Relaxed structures from a DFT study of an adlayer of atomic H on Al/Sc-terminated Al3Sc(111)

They can include metastable forms and reference structures, such as a clean host or a free molecule. Learned potentials proposed many of the starting structures, and made any amorphous part.

A slab (Al48H16Sc16), relaxed in rev-vdW-DF2 with the first 32 atoms held:
80
Lattice="11.5808 0 0 -5.7904 10.0292 0 0 0 22.5" pbc="T T F"
Sc 0 0 6
Al 2.895 0 6
Sc 5.79 0 6
Al 8.686 0 6
Al -1.448 2.507 6
Al 1.448 2.507 6
Al 4.343 2.507 6
Al 7.238 2.507 6
Sc -2.895 5.015 6
Al 0 5.015 6
Sc 2.895 5.015 6
Al 5.79 5.015 6
Al -4.343 7.522 6
Al -1.448 7.522 6
Al 1.448 7.522 6
Al 4.343 7.522 6
Al 1.448 0.836 8.364
Al 4.343 0.836 8.364
Al 7.238 0.836 8.364
Al 10.133 0.836 8.364
Sc 0 3.343 8.364
Al 2.895 3.343 8.364
Sc 5.79 3.343 8.364
Al 8.686 3.343 8.364
Al -1.448 5.85 8.364
Al 1.448 5.85 8.364
Al 4.343 5.85 8.364
Al 7.238 5.85 8.364
Sc -2.895 8.358 8.364
Al 0 8.358 8.364
Sc 2.895 8.358 8.364
Al 5.79 8.358 8.364
Sc 2.881 1.666 10.628
Sc -0.014 6.681 10.628
Al 5.794 1.659 10.732
Al 1.504 4.215 10.728
Al 4.329 4.201 10.734
Al 7.251 4.192 10.72
Al 2.899 6.674 10.732
Al -1.392 9.23 10.727
Al 1.434 9.215 10.734
Al 4.356 9.206 10.72
Al 0.002 1.662 10.766
Al -1.461 4.19 10.765
Al -2.894 6.677 10.766
Al -4.356 9.204 10.765
Sc 8.691 1.684 10.87
Sc 5.795 6.698 10.87
Al 4.277 2.484 12.889
Al 1.382 7.498 12.889
Al 2.941 0.012 12.989
Al 1.472 2.556 12.985
Al 0.046 5.027 12.989
Al -1.423 7.571 12.985
Al 7.18 2.538 13.076
Al 5.774 4.969 13.084
Al 4.285 7.553 13.075
Al 2.878 9.984 13.084
Sc 0.013 0.022 13.205
Sc -2.882 5.037 13.205
Sc 5.89 0.072 13.283
Al -1.398 2.555 13.255
Sc 2.995 5.087 13.283
Al -4.294 7.569 13.254
H 1.639 0.973 14.027
H 7.084 4.096 14.041
H -1.256 5.989 14.027
H 4.189 9.111 14.04
H 4.155 0.891 14.074
H 2.854 3.169 14.069
H 1.26 5.906 14.074
H -0.041 8.183 14.069
H 10.649 1.359 14.409
H 6.485 1.69 14.369
H 9.402 3.568 14.417
H 4.693 4.807 14.379
H 7.752 6.373 14.408
H 3.589 6.705 14.368
H 6.508 8.583 14.417
H 1.798 9.819 14.379

A slab (Al48H16Sc16), relaxed in rev-vdW-DF2 with the first 32 atoms held:
80
Lattice="11.5808 0 0 -5.7904 10.0292 0 0 0 22.5" pbc="T T F"
Sc 0 0 6
Al 2.895 0 6
Sc 5.79 0 6
Al 8.686 0 6
Al -1.448 2.507 6
Al 1.448 2.507 6
Al 4.343 2.507 6
Al 7.238 2.507 6
Sc -2.895 5.015 6
Al 0 5.015 6
Sc 2.895 5.015 6
Al 5.79 5.015 6
Al -4.343 7.522 6
Al -1.448 7.522 6
Al 1.448 7.522 6
Al 4.343 7.522 6
Al 1.448 0.836 8.364
Al 4.343 0.836 8.364
Al 7.238 0.836 8.364
Al 10.133 0.836 8.364
Sc 0 3.343 8.364
Al 2.895 3.343 8.364
Sc 5.79 3.343 8.364
Al 8.686 3.343 8.364
Al -1.448 5.85 8.364
Al 1.448 5.85 8.364
Al 4.343 5.85 8.364
Al 7.238 5.85 8.364
Sc -2.895 8.358 8.364
Al 0 8.358 8.364
Sc 2.895 8.358 8.364
Al 5.79 8.358 8.364
Al -0.003 1.597 10.726
Al 5.788 1.597 10.726
Sc 2.892 1.723 10.712
Sc 8.682 1.723 10.712
Al -2.898 6.612 10.726
Al 2.893 6.612 10.726
Sc -0.004 6.738 10.712
Sc 5.787 6.738 10.712
Al -1.448 4.177 10.773
Al 1.444 4.181 10.767
Al 4.343 4.177 10.773
Al 7.234 4.181 10.767
Al -4.343 9.192 10.773
Al -1.452 9.195 10.767
Al 1.447 9.192 10.773
Al 4.339 9.195 10.767
Al -0.013 5.012 12.976
Al 5.777 5.012 12.976
Al -2.908 10.027 12.976
Al 2.882 10.027 12.976
Al -1.348 2.334 13.074
Al 1.337 2.329 13.065
Al 4.442 2.334 13.074
Al 7.127 2.329 13.065
Al -4.243 7.349 13.074
Al -1.558 7.344 13.065
Al 1.547 7.349 13.074
Al 4.232 7.344 13.065
Sc 2.89 4.692 13.32
Sc 8.681 4.692 13.32
Sc -0.005 9.707 13.32
Sc 5.786 9.707 13.32
H 1.604 0.678 14.1
H 4.172 0.678 14.085
H 7.395 0.678 14.1
H 9.962 0.678 14.085
H -1.291 5.692 14.1
H 1.276 5.692 14.085
H 4.499 5.693 14.1
H 7.067 5.692 14.085
H 1.78 3.339 14.343
H 7.571 3.339 14.343
H -1.115 8.354 14.343
H 4.675 8.354 14.343
H -1.819 3.323 14.355
H 3.971 3.323 14.355
H -4.714 8.338 14.355
H 1.076 8.338 14.355

A slab (Al48H16Sc16), relaxed in rev-vdW-DF2 with the first 32 atoms held:
80
Lattice="11.5808 0 0 -5.7904 10.0292 0 0 0 22.5" pbc="T T F"
Sc 0 0 6
Al 2.895 0 6
Sc 5.79 0 6
Al 8.686 0 6
Al -1.448 2.507 6
Al 1.448 2.507 6
Al 4.343 2.507 6
Al 7.238 2.507 6
Sc -2.895 5.015 6
Al 0 5.015 6
Sc 2.895 5.015 6
Al 5.79 5.015 6
Al -4.343 7.522 6
Al -1.448 7.522 6
Al 1.448 7.522 6
Al 4.343 7.522 6
Al 1.448 0.836 8.364
Al 4.343 0.836 8.364
Al 7.238 0.836 8.364
Al 10.133 0.836 8.364
Sc 0 3.343 8.364
Al 2.895 3.343 8.364
Sc 5.79 3.343 8.364
Al 8.686 3.343 8.364
Al -1.448 5.85 8.364
Al 1.448 5.85 8.364
Al 4.343 5.85 8.364
Al 7.238 5.85 8.364
Sc -2.895 8.358 8.364
Al 0 8.358 8.364
Sc 2.895 8.358 8.364
Al 5.79 8.358 8.364
Sc 8.686 1.672 10.62
Al -0.016 1.662 10.741
Al 5.764 1.673 10.749
Al -1.518 4.211 10.726
Al 7.224 4.201 10.749
Al -2.884 6.675 10.744
Sc 0.053 6.656 10.722
Al -4.365 9.206 10.693
Al -1.432 9.19 10.744
Al 1.385 9.239 10.726
Al 4.342 9.213 10.741
Sc 2.891 1.641 10.785
Al 1.44 4.163 10.802
Al 4.282 4.214 10.771
Al 2.905 6.701 10.802
Sc 5.815 6.705 10.785
Al 7.254 2.498 12.898
Al 8.585 0.052 12.976
Al 10.037 2.568 12.977
Al -1.427 7.511 12.961
Al -4.346 7.582 13.035
Al -2.948 10.001 13.035
Al 1.39 2.499 13.094
Al 4.272 2.673 13.114
Al -0.184 4.962 13.074
Al 5.612 4.993 13.114
Al 4.323 7.575 13.095
Al 1.399 7.707 13.074
Sc 11.52 0.035 13.196
Sc 5.591 0.144 13.3
Sc 8.462 5.116 13.299
Sc 2.646 5.158 13.302
H 7.314 1.019 14.047
H 9.89 0.978 14.04
H 8.566 3.186 14.047
H -4.252 9.141 14.015
H 2.753 3.285 14.118
H -1.437 5.982 14.088
H 4.322 6.002 14.118
H -0.109 8.284 14.089
H 0.93 4.87 14.344
H 2.035 6.788 14.345
H 0.913 1.434 14.357
H 4.968 1.765 14.357
H 6.746 4.844 14.356
H -3.739 6.729 14.36
H 5.004 8.521 14.358
H -1.907 9.902 14.36

A slab (Al48H16Sc16), relaxed in rev-vdW-DF2 with the first 32 atoms held:
80
Lattice="11.5808 0 0 -5.7904 10.0292 0 0 0 22.5" pbc="T T F"
Sc 0 0 6
Al 2.895 0 6
Sc 5.79 0 6
Al 8.686 0 6
Al -1.448 2.507 6
Al 1.448 2.507 6
Al 4.343 2.507 6
Al 7.238 2.507 6
Sc -2.895 5.015 6
Al 0 5.015 6
Sc 2.895 5.015 6
Al 5.79 5.015 6
Al -4.343 7.522 6
Al -1.448 7.522 6
Al 1.448 7.522 6
Al 4.343 7.522 6
Al 1.448 0.836 8.364
Al 4.343 0.836 8.364
Al 7.238 0.836 8.364
Al 10.133 0.836 8.364
Sc 0 3.343 8.364
Al 2.895 3.343 8.364
Sc 5.79 3.343 8.364
Al 8.686 3.343 8.364
Al -1.448 5.85 8.364
Al 1.448 5.85 8.364
Al 4.343 5.85 8.364
Al 7.238 5.85 8.364
Sc -2.895 8.358 8.364
Al 0 8.358 8.364
Sc 2.895 8.358 8.364
Al 5.79 8.358 8.364
Al 5.781 1.601 10.734
Sc 2.863 1.653 10.715
Sc 8.685 1.708 10.715
Al 1.504 4.222 10.733
Al -2.905 6.615 10.734
Sc 0 6.723 10.715
Sc 5.758 6.668 10.715
Al 4.399 9.237 10.733
Al 0.01 1.681 10.77
Al -1.436 4.194 10.761
Al 4.335 4.162 10.761
Al 7.236 4.166 10.771
Al 2.906 6.695 10.77
Al -4.351 9.176 10.76
Al -1.45 9.18 10.77
Al 1.459 9.209 10.76
Al 2.974 0.003 13.03
Al 4.392 2.437 13.025
Al 7.169 2.394 13.044
Al 10.168 2.435 13.031
Al 1.513 2.623 13.044
Al 0.086 5.006 13.025
Al 5.869 5.018 13.03
Al -1.515 7.408 13.044
Al -4.293 7.451 13.024
Al 1.483 7.451 13.03
Al 4.407 7.637 13.045
Al 2.981 10.02 13.025
Sc 0.196 0.068 13.275
Sc 8.726 4.81 13.276
Sc 3.091 5.083 13.274
Sc 0.039 9.825 13.274
H 7.434 0.771 14.109
H 10.049 0.828 14.079
H 4.308 0.912 14.078
H 3.047 3.203 14.11
H -1.248 5.784 14.109
H 1.365 5.844 14.078
H 7.203 5.926 14.077
H 5.942 8.218 14.11
H 0.618 1.8 14.252
H -1.862 3.385 14.347
H 7.439 3.577 14.253
H 4.822 4.938 14.346
H 3.514 6.814 14.253
H 1.03 8.4 14.346
H -1.247 8.593 14.252
H -3.863 9.952 14.346

A slab (Al48H20Sc16), relaxed in rev-vdW-DF2 with the first 32 atoms held:
84
Lattice="11.5808 0 0 -5.7904 10.0292 0 0 0 22.5" pbc="T T F"
Sc 0 0 6
Al 2.895 0 6
Sc 5.79 0 6
Al 8.686 0 6
Al -1.448 2.507 6
Al 1.448 2.507 6
Al 4.343 2.507 6
Al 7.238 2.507 6
Sc -2.895 5.015 6
Al 0 5.015 6
Sc 2.895 5.015 6
Al 5.79 5.015 6
Al -4.343 7.522 6
Al -1.448 7.522 6
Al 1.448 7.522 6
Al 4.343 7.522 6
Al 1.448 0.836 8.364
Al 4.343 0.836 8.364
Al 7.238 0.836 8.364
Al 10.133 0.836 8.364
Sc 0 3.343 8.364
Al 2.895 3.343 8.364
Sc 5.79 3.343 8.364
Al 8.686 3.343 8.364
Al -1.448 5.85 8.364
Al 1.448 5.85 8.364
Al 4.343 5.85 8.364
Al 7.238 5.85 8.364
Sc -2.895 8.358 8.364
Al 0 8.358 8.364
Sc 2.895 8.358 8.364
Al 5.79 8.358 8.364
Al -0.004 1.612 10.702
Al 5.786 1.612 10.702
Sc 2.89 1.677 10.729
Sc 8.68 1.677 10.729
Al -2.899 6.626 10.702
Al 2.891 6.627 10.702
Sc -0.006 6.691 10.729
Sc 5.785 6.691 10.729
Al -1.456 4.165 10.768
Al 1.463 4.178 10.759
Al 4.335 4.165 10.768
Al 7.253 4.178 10.759
Al -4.351 9.18 10.768
Al -1.433 9.192 10.759
Al 1.439 9.179 10.768
Al 4.358 9.192 10.759
Al 4.412 2.292 13.025
Al 10.202 2.292 13.024
Al 1.384 2.411 12.965
Al 7.175 2.411 12.965
Al 0.019 4.936 12.99
Al 5.809 4.936 12.989
Al 1.516 7.307 13.024
Al 7.307 7.306 13.025
Al -1.511 7.426 12.965
Al 4.279 7.425 12.965
Al -2.876 9.951 12.99
Al 2.914 9.951 12.99
Sc 2.973 4.672 13.453
Sc 8.764 4.672 13.454
Sc 0.078 9.687 13.453
Sc 5.869 9.686 13.454
H 0.114 1.645 13.963
H 5.905 1.644 13.963
H -2.78 6.659 13.963
H 3.008 6.659 13.963
H 4.159 0.537 14.087
H 9.949 0.535 14.088
H 1.264 5.55 14.088
H 7.055 5.551 14.087
H 1.814 0.228 14.272
H 7.605 0.227 14.272
H -1.08 5.24 14.273
H 4.709 5.244 14.271
H 3.945 3.16 14.381
H 9.735 3.158 14.381
H 1.834 3.281 14.353
H 7.623 3.282 14.353
H 1.049 8.174 14.381
H 6.84 8.174 14.381
H -1.062 8.297 14.353
H 4.729 8.296 14.353

A slab (Al48H20Sc16), relaxed in rev-vdW-DF2 with the first 32 atoms held:
84
Lattice="11.5808 0 0 -5.7904 10.0292 0 0 0 22.5" pbc="T T F"
Sc 0 0 6
Al 2.895 0 6
Sc 5.79 0 6
Al 8.686 0 6
Al -1.448 2.507 6
Al 1.448 2.507 6
Al 4.343 2.507 6
Al 7.238 2.507 6
Sc -2.895 5.015 6
Al 0 5.015 6
Sc 2.895 5.015 6
Al 5.79 5.015 6
Al -4.343 7.522 6
Al -1.448 7.522 6
Al 1.448 7.522 6
Al 4.343 7.522 6
Al 1.448 0.836 8.364
Al 4.343 0.836 8.364
Al 7.238 0.836 8.364
Al 10.133 0.836 8.364
Sc 0 3.343 8.364
Al 2.895 3.343 8.364
Sc 5.79 3.343 8.364
Al 8.686 3.343 8.364
Al -1.448 5.85 8.364
Al 1.448 5.85 8.364
Al 4.343 5.85 8.364
Al 7.238 5.85 8.364
Sc -2.895 8.358 8.364
Al 0 8.358 8.364
Sc 2.895 8.358 8.364
Al 5.79 8.358 8.364
Al -0.002 1.612 10.705
Al 5.778 1.612 10.696
Sc 2.885 1.671 10.726
Sc 8.678 1.698 10.749
Al -1.45 4.173 10.736
Al 7.242 4.187 10.742
Al -2.896 6.607 10.714
Al 2.879 6.619 10.693
Sc 0.002 6.695 10.71
Al 4.352 9.219 10.741
Al 1.465 4.176 10.757
Al 4.327 4.168 10.777
Sc 5.768 6.704 10.75
Al -4.342 9.165 10.789
Al -1.442 9.172 10.792
Al 1.437 9.19 10.768
H 5.731 6.726 12.669
Al 4.072 7.547 12.93
Al 4.41 2.341 12.992
Al 1.386 2.391 12.972
Al 7.16 2.401 12.977
Al 10.194 2.366 13.028
Al 5.814 4.843 13
Al 0.002 4.931 12.968
Al 1.443 7.331 12.994
Al -2.886 9.972 13.009
Al 2.874 10.009 13.009
Al -1.507 7.319 13.057
Al -4.099 7.37 13.077
Sc 8.711 4.703 13.294
Sc 5.817 9.73 13.405
Sc 2.922 4.679 13.47
Sc 0.027 9.682 13.456
H 5.843 1.644 13.956
H 0.042 1.669 13.957
H 7.146 5.713 14.001
H 2.9 6.658 13.976
H -1.279 5.667 14.077
H 1.744 0.297 14.239
H 4.108 0.415 14.165
H 9.901 0.49 14.15
H 4.697 5.325 14.196
H 1.149 5.411 14.18
H 7.544 0.251 14.28
H 7.566 3.362 14.325
H 4.764 8.231 14.29
H 6.757 8.198 14.332
H 1.864 3.221 14.363
H 3.955 3.195 14.376
H -1.831 3.303 14.354
H 1.029 8.194 14.367
H -1.058 8.259 14.385

A slab (Al48H20Sc16), relaxed in rev-vdW-DF2 with the first 32 atoms held:
84
Lattice="11.5808 0 0 -5.7904 10.0292 0 0 0 22.5" pbc="T T F"
Sc 0 0 6
Al 2.895 0 6
Sc 5.79 0 6
Al 8.686 0 6
Al -1.448 2.507 6
Al 1.448 2.507 6
Al 4.343 2.507 6
Al 7.238 2.507 6
Sc -2.895 5.015 6
Al 0 5.015 6
Sc 2.895 5.015 6
Al 5.79 5.015 6
Al -4.343 7.522 6
Al -1.448 7.522 6
Al 1.448 7.522 6
Al 4.343 7.522 6
Al 1.448 0.836 8.364
Al 4.343 0.836 8.364
Al 7.238 0.836 8.364
Al 10.133 0.836 8.364
Sc 0 3.343 8.364
Al 2.895 3.343 8.364
Sc 5.79 3.343 8.364
Al 8.686 3.343 8.364
Al -1.448 5.85 8.364
Al 1.448 5.85 8.364
Al 4.343 5.85 8.364
Al 7.238 5.85 8.364
Sc -2.895 8.358 8.364
Al 0 8.358 8.364
Sc 2.895 8.358 8.364
Al 5.79 8.358 8.364
Sc 2.888 1.673 10.729
Sc 8.679 1.673 10.729
Al 1.497 4.212 10.702
Al 7.287 4.212 10.702
Sc -0.007 6.688 10.729
Sc 5.784 6.688 10.729
Al -1.398 9.227 10.702
Al 4.392 9.226 10.701
Al 0.009 1.659 10.759
Al 5.799 1.659 10.759
Al -1.439 4.192 10.769
Al 4.352 4.193 10.769
Al -2.886 6.674 10.759
Al 2.905 6.673 10.758
Al -4.334 9.207 10.769
Al 1.456 9.207 10.769
Al 3.115 0.049 13.023
Al 8.908 0.048 13.024
Al -1.37 2.53 12.99
Al 4.423 2.53 12.989
Al 1.501 2.608 12.966
Al 7.29 2.609 12.965
Al 0.222 5.061 13.023
Al 6.013 5.063 13.024
Al -4.265 7.545 12.99
Al 1.527 7.544 12.989
Al -1.396 7.625 12.965
Al 4.396 7.623 12.965
Sc 0.337 0.103 13.452
Sc 6.128 0.103 13.452
Sc -2.557 5.118 13.452
Sc 3.234 5.117 13.452
H 1.53 4.093 13.96
H 7.321 4.092 13.962
H -1.368 9.11 13.959
H 4.425 9.105 13.962
H 4.516 1.147 14.089
H 10.299 1.141 14.086
H 1.621 6.161 14.088
H 7.405 6.157 14.086
H 3.604 3.328 14.271
H 9.402 3.331 14.274
H 0.704 8.341 14.269
H 6.509 8.346 14.275
H 2.132 0.025 14.381
H 7.923 0.013 14.381
H 0.961 1.788 14.353
H 6.768 1.783 14.355
H -0.761 5.037 14.381
H 5.029 5.032 14.382
H -1.927 6.802 14.353
H 3.867 6.799 14.354

A slab (Al48H24Sc16), relaxed in rev-vdW-DF2 with the first 32 atoms held:
88
Lattice="11.5808 0 0 -5.7904 10.0292 0 0 0 22.5" pbc="T T F"
Sc 0 0 6
Al 2.895 0 6
Sc 5.79 0 6
Al 8.686 0 6
Al -1.448 2.507 6
Al 1.448 2.507 6
Al 4.343 2.507 6
Al 7.238 2.507 6
Sc -2.895 5.015 6
Al 0 5.015 6
Sc 2.895 5.015 6
Al 5.79 5.015 6
Al -4.343 7.522 6
Al -1.448 7.522 6
Al 1.448 7.522 6
Al 4.343 7.522 6
Al 1.448 0.836 8.364
Al 4.343 0.836 8.364
Al 7.238 0.836 8.364
Al 10.133 0.836 8.364
Sc 0 3.343 8.364
Al 2.895 3.343 8.364
Sc 5.79 3.343 8.364
Al 8.686 3.343 8.364
Al -1.448 5.85 8.364
Al 1.448 5.85 8.364
Al 4.343 5.85 8.364
Al 7.238 5.85 8.364
Sc -2.895 8.358 8.364
Al 0 8.358 8.364
Sc 2.895 8.358 8.364
Al 5.79 8.358 8.364
Sc 8.666 1.661 10.609
Al -1.496 4.185 10.739
Al 1.46 4.19 10.731
Al 2.898 6.649 10.724
Al -2.881 6.667 10.72
Sc 5.791 6.702 10.699
Al -4.355 9.221 10.745
Al -1.432 9.21 10.696
Al 1.428 9.189 10.723
Al -0.029 1.612 10.752
Al 5.812 1.725 10.794
Al 4.368 4.193 10.757
Al 7.267 4.191 10.778
Sc -0.004 6.659 10.801
Al 4.356 9.198 10.804
Sc 2.9 1.709 10.878
H 8.402 1.653 12.498
H 5.779 6.806 12.575
H 2.922 1.693 12.858
Al 9.915 2.423 12.92
Al -4.142 7.516 12.924
Al 1.27 2.555 13.033
Al -1.415 7.556 13.021
Al -2.811 9.871 13.009
Al 2.876 9.978 12.981
H -0.255 3.349 13.107
Al 5.959 4.917 13.104
Al 1.517 7.527 13.084
Al 4.158 7.526 13.104
Al 4.66 2.614 13.193
Sc 2.955 4.95 13.178
Al 0.132 5.118 13.19
Sc 0.095 9.978 13.182
Sc -5.664 9.888 13.414
Sc -2.721 5.107 13.488
H 10.014 0.885 13.918
H 4.505 5.923 14.009
H 7.252 6.088 13.95
H -1.488 9.155 14.033
H 9.105 3.229 14.104
H 1.509 3.949 14.071
H 7.576 0.465 14.153
H 1.539 6.069 14.168
H 6.641 8.24 14.191
H 1.987 0.054 14.328
H 5.226 1.49 14.282
H 0.644 1.607 14.269
H 3.624 3.418 14.293
H 0.666 8.384 14.29
H -2.13 6.819 14.358
H 4.671 8.564 14.355
H -0.915 4.959 14.472
H 8.443 4.908 15.431
Al 7.01 4.044 15.585
H 7.205 2.534 16.049
H 5.864 4.972 16.214

A slab (Al48H24Sc16), relaxed in rev-vdW-DF2 with the first 32 atoms held:
88
Lattice="11.5808 0 0 -5.7904 10.0292 0 0 0 22.5" pbc="T T F"
Sc 0 0 6
Al 2.895 0 6
Sc 5.79 0 6
Al 8.686 0 6
Al -1.448 2.507 6
Al 1.448 2.507 6
Al 4.343 2.507 6
Al 7.238 2.507 6
Sc -2.895 5.015 6
Al 0 5.015 6
Sc 2.895 5.015 6
Al 5.79 5.015 6
Al -4.343 7.522 6
Al -1.448 7.522 6
Al 1.448 7.522 6
Al 4.343 7.522 6
Al 1.448 0.836 8.364
Al 4.343 0.836 8.364
Al 7.238 0.836 8.364
Al 10.133 0.836 8.364
Sc 0 3.343 8.364
Al 2.895 3.343 8.364
Sc 5.79 3.343 8.364
Al 8.686 3.343 8.364
Al -1.448 5.85 8.364
Al 1.448 5.85 8.364
Al 4.343 5.85 8.364
Al 7.238 5.85 8.364
Sc -2.895 8.358 8.364
Al 0 8.358 8.364
Sc 2.895 8.358 8.364
Al 5.79 8.358 8.364
Al 1.493 9.237 10.611
Al -0.027 1.597 10.727
Al 5.772 1.584 10.725
Al 4.338 4.149 10.733
Al -1.457 4.213 10.733
Al 1.451 4.233 10.742
Al 7.236 4.187 10.722
Al 2.897 6.602 10.7
Sc 5.766 6.688 10.678
Sc 2.84 1.714 10.778
Sc 8.675 1.707 10.797
Al -2.917 6.665 10.756
Sc 0.022 6.766 10.781
Al -4.336 9.167 10.841
Al -1.515 9.215 10.755
Al 4.309 9.18 10.795
H 0.967 8.226 11.925
H 5.705 6.801 12.588
H 2.84 1.682 12.701
H 0.073 6.668 12.692
Al 4.572 2.378 13.048
Al 10.116 2.504 13.016
Al 1.194 2.583 12.972
Al 5.778 4.88 12.96
Al 3.977 7.417 12.981
Al 8.684 0.097 13.122
Al 7.16 2.405 13.146
Al -0.076 4.974 13.069
Al -4.243 7.426 13.1
Al -1.592 7.438 13.088
Sc 0.158 9.769 13.116
Al -2.848 9.919 13.123
Sc 2.962 4.75 13.214
Sc 8.608 4.823 13.179
Sc 5.68 9.802 13.383
H 1.746 8.772 13.945
H 4.342 0.644 14.021
H -0.128 1.752 14.019
H 4.585 5.574 14.033
H 7.071 5.8 13.996
H -2.81 8.316 14.014
H -1.667 6.001 14.072
H 2.549 6.61 14.092
H 1.706 0.359 14.199
H 7.185 0.954 14.233
H 3.832 3.235 14.271
H 1.826 3.378 14.307
H -1.755 3.623 14.277
H -0.424 8.124 14.333
H 4.64 8.166 14.288
H 6.625 8.284 14.317
H 9.747 0.212 14.429
H 7.642 3.492 14.365
H 0.391 5.717 14.652
Al 1.138 7.279 14.85
H 1.365 7.536 16.398

A slab (Al48H24Sc16), relaxed in rev-vdW-DF2 with the first 32 atoms held:
88
Lattice="11.5808 0 0 -5.7904 10.0292 0 0 0 22.5" pbc="T T F"
Sc 0 0 6
Al 2.895 0 6
Sc 5.79 0 6
Al 8.686 0 6
Al -1.448 2.507 6
Al 1.448 2.507 6
Al 4.343 2.507 6
Al 7.238 2.507 6
Sc -2.895 5.015 6
Al 0 5.015 6
Sc 2.895 5.015 6
Al 5.79 5.015 6
Al -4.343 7.522 6
Al -1.448 7.522 6
Al 1.448 7.522 6
Al 4.343 7.522 6
Al 1.448 0.836 8.364
Al 4.343 0.836 8.364
Al 7.238 0.836 8.364
Al 10.133 0.836 8.364
Sc 0 3.343 8.364
Al 2.895 3.343 8.364
Sc 5.79 3.343 8.364
Al 8.686 3.343 8.364
Al -1.448 5.85 8.364
Al 1.448 5.85 8.364
Al 4.343 5.85 8.364
Al 7.238 5.85 8.364
Sc -2.895 8.358 8.364
Al 0 8.358 8.364
Sc 2.895 8.358 8.364
Al 5.79 8.358 8.364
Al 0.005 1.62 10.709
Al 5.784 1.646 10.693
Sc 8.657 1.714 10.7
Al -1.504 4.186 10.685
Al 1.485 4.2 10.723
Al 4.297 4.202 10.736
Al 7.216 4.208 10.738
Al 2.851 6.639 10.739
Sc -0.027 6.694 10.717
Sc 5.758 6.74 10.735
Al -1.416 9.189 10.736
Al 1.478 9.159 10.736
Al 4.368 9.231 10.734
Al -2.899 6.637 10.799
Al -4.325 9.176 10.806
Sc 2.913 1.637 10.855
H 0.1 6.726 12.664
H 5.685 6.873 12.65
H 2.838 1.696 12.802
Al -0.08 4.843 12.845
Al 8.697 0.019 12.941
Al 5.71 4.944 12.937
Al 10.14 2.33 13.005
Al 7.162 2.441 13.011
Al 1.206 2.486 12.991
Al 4.51 2.572 13.001
Al 3.866 7.556 13.019
Al -4.125 7.321 13.121
Al -2.798 9.739 13.141
Sc 0.078 10 13.136
Al -1.485 7.362 13.241
Sc 8.642 4.707 13.306
Sc 2.788 4.859 13.392
Sc 5.807 9.642 13.444
H -1.247 5.369 13.945
H 0.064 1.578 14.007
H 5.677 1.734 14.044
H 6.962 5.56 13.971
H 9.885 0.51 14.122
H 7.51 0.631 14.062
H 4.533 5.563 14.063
H 2.656 6.785 14.114
H 4.223 0.141 14.247
H 1.768 0.193 14.24
H -2.867 6.592 14.222
H 1.069 8.597 14.245
H -1.821 3.286 14.341
H 1.798 3.321 14.332
H 3.797 3.359 14.303
H 0.969 5.45 14.281
H 4.722 8.188 14.332
H 7.619 3.329 14.367
H 6.71 8.103 14.386
H -0.737 7.169 14.835
Al 0.973 7.12 14.965
H 1.37 7.047 16.499

A slab (Al48H24Sc16), relaxed in rev-vdW-DF2 with the first 32 atoms held:
88
Lattice="11.5808 0 0 -5.7904 10.0292 0 0 0 22.5" pbc="T T F"
Sc 0 0 6
Al 2.895 0 6
Sc 5.79 0 6
Al 8.686 0 6
Al -1.448 2.507 6
Al 1.448 2.507 6
Al 4.343 2.507 6
Al 7.238 2.507 6
Sc -2.895 5.015 6
Al 0 5.015 6
Sc 2.895 5.015 6
Al 5.79 5.015 6
Al -4.343 7.522 6
Al -1.448 7.522 6
Al 1.448 7.522 6
Al 4.343 7.522 6
Al 1.448 0.836 8.364
Al 4.343 0.836 8.364
Al 7.238 0.836 8.364
Al 10.133 0.836 8.364
Sc 0 3.343 8.364
Al 2.895 3.343 8.364
Sc 5.79 3.343 8.364
Al 8.686 3.343 8.364
Al -1.448 5.85 8.364
Al 1.448 5.85 8.364
Al 4.343 5.85 8.364
Al 7.238 5.85 8.364
Sc -2.895 8.358 8.364
Al 0 8.358 8.364
Sc 2.895 8.358 8.364
Al 5.79 8.358 8.364
Sc 8.673 1.688 10.595
Sc 2.89 1.644 10.708
Al 4.314 4.175 10.716
Al -2.912 6.674 10.736
Al 2.887 6.652 10.703
Al -1.41 9.187 10.685
Al 1.434 9.22 10.726
Al 0.007 1.657 10.799
Al 5.806 1.672 10.778
Al -1.456 4.189 10.761
Al 1.446 4.16 10.783
Sc 5.728 6.696 10.77
Al -4.374 9.185 10.762
Al 4.384 9.264 10.754
Al 7.2 4.161 10.875
Sc 0.016 6.666 10.851
H 8.573 1.769 12.486
H 2.85 1.58 12.619
H 5.702 6.794 12.699
Al 8.635 0.061 12.939
Al 10.13 2.474 12.918
Al -2.783 9.81 12.904
Al 4.47 2.462 12.998
Al -4.202 7.441 13.016
Al -1.385 7.521 13.039
Al 4.189 7.726 12.989
Al 1.402 2.634 13.113
Al 1.5 7.559 13.071
Sc 3.017 5.036 13.185
Al 0.125 5.051 13.241
Sc 0.065 9.928 13.209
Sc -2.738 5.117 13.346
Al 5.96 4.552 13.384
Sc -5.558 9.933 13.449
H -0.109 3.304 13.75
H 7.121 5.792 13.919
H 10.113 1.014 13.962
H 2.972 3.204 14.011
H 8.825 3.192 14.028
H 2.973 6.881 14.027
H 7.529 0.677 14.094
H 4.633 1.206 14.143
H -1.361 8.894 14.116
H -2.516 6.887 14.181
H 2.116 0.026 14.268
H 0.944 1.568 14.318
H 4.726 5.369 14.262
H 6.774 8.256 14.323
H 4.778 8.571 14.328
H -1.075 5.091 14.42
H 1.417 5.266 14.37
H 0.947 8.467 14.379
H 6.225 3.534 15.051
H 8.472 4.999 15.428
Al 7.832 3.471 15.46
H 8.243 2.441 16.586
